Relaxed surfaces of Zr6N5 (C2/m)

Miller indices refer to the conventional cell with roughly a = 5.6 Å, b = 9.8 Å, c = 5.6 Å, beta = 109.7°. A slab's termination, or an adsorbate's site, needn't be the most stable one. Unless it was free, the lattice is the bulk crystal's, which may come from another functional.

A (021) slab (15 N and 18 Zr atoms), relaxed in RPBE:
33
Lattice="5.6766 0 0 0.9385 7.2452 0 0 0 25.1583" pbc="T T F"
Zr 2.625 2.444 7.659
N 1.74 0.548 7.804
Zr 1.877 5.793 8.218
N 0.968 3.572 8.319
Zr 5.622 1.494 8.666
N 5.726 6.61 8.955
Zr 4.861 4.496 9.247
N 3.745 2.462 9.55
Zr 2.96 0.307 9.806
N 2.837 5.523 10.146
Zr 1.929 3.486 10.463
Zr 0.913 6.466 11.146
N 5.662 4.429 11.378
Zr 4.64 2.373 11.697
N 3.794 0.251 11.966
Zr 3.737 5.458 12.178
N 2.838 3.319 12.579
Zr 1.94 1.179 12.98
N 1.882 6.386 13.192
Zr 1.036 4.264 13.461
N 5.691 2.208 13.78
Zr 4.764 0.171 14.013
Zr 3.747 3.151 14.695
N 2.839 1.115 15.012
Zr 2.716 6.331 15.353
N 1.931 4.175 15.608
Zr 0.816 2.142 15.912
N 5.627 0.028 16.204
Zr 5.731 5.143 16.492
N 4.709 3.065 16.839
Zr 3.799 0.844 16.94
N 3.937 6.09 17.354
Zr 3.051 4.193 17.5

A (021) slab with CO added as an adsorbate (1 C, 15 N, 1 O and 18 Zr atoms), relaxed in RPBE with the first 22 atoms held:
35
Lattice="5.6766 0 0 0.9385 7.2452 0 0 0 25.1583" pbc="T T F"
Zr 2.625 2.444 6.409
N 1.74 0.548 6.554
Zr 1.877 5.793 6.968
N 0.968 3.572 7.069
Zr 5.622 1.494 7.416
N 5.726 6.61 7.705
Zr 4.861 4.496 7.997
N 3.745 2.462 8.3
Zr 2.96 0.307 8.556
N 2.837 5.523 8.896
Zr 1.929 3.486 9.213
Zr 0.913 6.466 9.896
N 5.662 4.429 10.128
Zr 4.64 2.373 10.447
N 3.794 0.251 10.716
Zr 3.737 5.458 10.928
N 2.838 3.319 11.329
Zr 1.94 1.179 11.73
N 1.882 6.386 11.942
Zr 1.036 4.264 12.211
N 5.691 2.208 12.53
Zr 4.764 0.171 12.763
Zr 3.765 3.118 13.401
N 2.864 1.084 13.797
Zr 2.712 6.314 14.093
N 1.97 4.175 14.395
Zr 0.994 2.108 14.882
N 6.53 7.21 14.922
Zr 5.73 5.155 15.173
N 4.739 3.134 15.484
Zr 3.746 0.826 15.814
N 3.939 6.046 16.039
Zr 3.105 4.013 16.324
C 1.955 2.05 16.723
O 2.98 2.106 17.6
